Relaxed structures from a DFT study of the reaction N-H* + ZrCl4 → N-ZrCl3* + HCl (first ligand exchange) on β-Si3N4(0001) with 6.0 NH2 and 6.0 NH per nm²

They can include metastable forms and reference structures, such as a clean host or a free molecule. Learned potentials proposed many of the starting structures, and made any amorphous part.

A slab (Cl3H44N69Si45Zr), relaxed in r2SCAN+rVV10 with the first 60 atoms held:
162
Lattice="13.1581 0 0 -6.5791 11.3953 0 0 0 25" pbc="T T F"
H 10.907 0.976 6
H 6.859 1.361 6
H 1.971 1.461 6
H 4.328 4.775 6
H 0.28 5.159 6
H 8.55 5.26 6
H -2.251 8.573 6
H 6.859 8.958 6
H 1.971 9.058 6
H 4.546 1.866 6.36
H -0.657 2.727 6.36
H 9.268 3.005 6.359
H -2.033 5.664 6.36
H 5.922 6.525 6.36
H 2.69 6.803 6.359
H 4.546 9.463 6.36
H -0.657 10.323 6.36
H -3.89 10.602 6.359
N 8.772 0 7.197
Si 10.487 0.212 7.197
Si 7.731 1.378 7.197
Si 1.52 2.207 7.197
N -0.203 2.392 7.197
N 4.609 2.426 7.197
N 8.752 2.779 7.197
N 2.193 3.798 7.197
Si 3.908 4.011 7.197
Si 1.152 5.177 7.197
Si 8.099 6.006 7.197
N -1.97 6.225 7.197
N 6.376 6.19 7.197
N 2.173 6.577 7.197
N -4.386 7.597 7.197
Si -2.672 7.809 7.197
Si 7.731 8.975 7.197
Si 1.52 9.804 7.197
N -0.203 9.989 7.197
N 4.609 10.023 7.197
N -4.406 10.375 7.197
N 4.386 0 8.649
N 10.985 1.02 8.649
N 1.97 1.372 8.649
N 6.782 1.406 8.649
Si 5.059 1.591 8.649
Si -1.152 2.42 8.649
Si 9.251 3.586 8.649
N -2.193 3.798 8.649
N 4.406 4.818 8.649
N 0.203 5.205 8.649
N 8.549 5.171 8.649
Si -1.52 5.39 8.649
Si 5.427 6.218 8.649
Si 2.672 7.384 8.649
N 4.386 7.597 8.649
N -2.173 8.617 8.649
N 1.97 8.969 8.649
N 6.782 9.003 8.649
Si 5.059 9.188 8.649
Si -1.152 10.017 8.649
Si -3.908 11.183 8.649
N 8.769 0.002 10.129
Si 10.491 0.205 10.1
Si 7.74 1.393 10.089
Si 1.507 2.206 10.105
N -0.22 2.387 10.099
N 4.613 2.41 10.096
N 8.757 2.796 10.095
N 2.192 3.796 10.122
Si 3.91 3.999 10.103
Si 1.158 5.184 10.103
Si 8.086 6.01 10.101
N -1.958 6.214 10.096
N 6.36 6.186 10.095
N 2.182 6.586 10.093
N -4.385 7.597 10.118
Si -2.667 7.797 10.104
Si 7.741 8.985 10.102
Si 1.507 9.807 10.089
N -0.219 9.986 10.107
N 4.616 10.013 10.098
N -4.399 10.391 10.098
N 10.955 1.029 11.547
N 6.783 1.408 11.535
Si 9.257 3.62 11.547
N 1.99 8.976 11.526
Si 5.086 9.175 11.548
N 1.959 1.382 11.559
Si 5.06 1.587 11.561
Si -1.162 2.41 11.564
N 4.402 4.798 11.556
N 0.221 5.211 11.556
N 8.538 5.184 11.553
Si -1.494 5.394 11.561
Si 5.42 6.193 11.559
Si 2.677 7.384 11.553
N -2.188 8.6 11.561
N 6.801 8.997 11.555
Si -1.17 9.99 11.569
Si -3.918 11.2 11.563
N -2.186 3.806 11.653
N 4.394 7.588 11.653
N -2.191 11.388 11.67
N 8.741 2.753 12.926
N 6.426 6.187 12.94
N -1.995 6.266 12.942
N 2.154 6.542 12.942
N -0.141 9.933 12.948
N 4.597 10.079 12.91
N -4.43 10.334 12.943
Si 10.504 0.244 13.022
Si 7.726 1.399 12.96
Si 1.532 2.201 13.035
N -0.174 2.363 12.957
N 4.595 2.46 12.951
Si 3.896 4.023 13.028
Si 1.139 5.163 13.031
Si 8.124 5.998 13.031
Si -2.687 7.823 13.037
Si 7.723 8.957 13.027
Si 1.55 9.779 12.971
N 8.749 -0.001 13.139
N 2.188 3.796 13.169
N 8.764 7.593 13.166
H 9.459 2.725 13.647
H -2.366 5.631 13.646
H -3.696 10.332 13.649
H 4.218 1.842 13.668
H -0.54 2.974 13.686
H 2.881 6.515 13.655
H 6.03 6.779 13.664
H 4.805 9.599 13.776
H -0.596 10.238 13.801
N 2.121 1.393 14.44
N 4.317 4.931 14.436
N 0.15 5.078 14.437
N 8.698 5.207 14.445
N -2.294 8.705 14.462
H 3.044 8.732 14.497
N 6.746 8.929 14.46
N 2.136 9.18 14.507
H 1.775 0.467 14.639
N 10.6 0.906 14.572
N 7.035 1.415 14.552
H 5.298 5.057 14.64
H -0.481 5.841 14.631
H 8.441 4.265 14.689
H 6.285 0.786 14.818
H -1.36 8.783 14.837
H 6.819 2.328 14.933
H 6.409 9.799 14.851
H 11.457 1.192 15.025
H 1.508 8.597 15.048
H 7.106 8.358 15.212
H -2.948 8.596 15.225
H 2.129 1.958 15.279
H 3.816 4.662 15.272
H 0.624 4.78 15.279
H 8.823 5.776 15.269
Zr 8.924 0.072 15.602
Cl 0.118 10.393 16.377
Cl 3.805 10.144 17.007
Cl 8.824 1.936 17.128
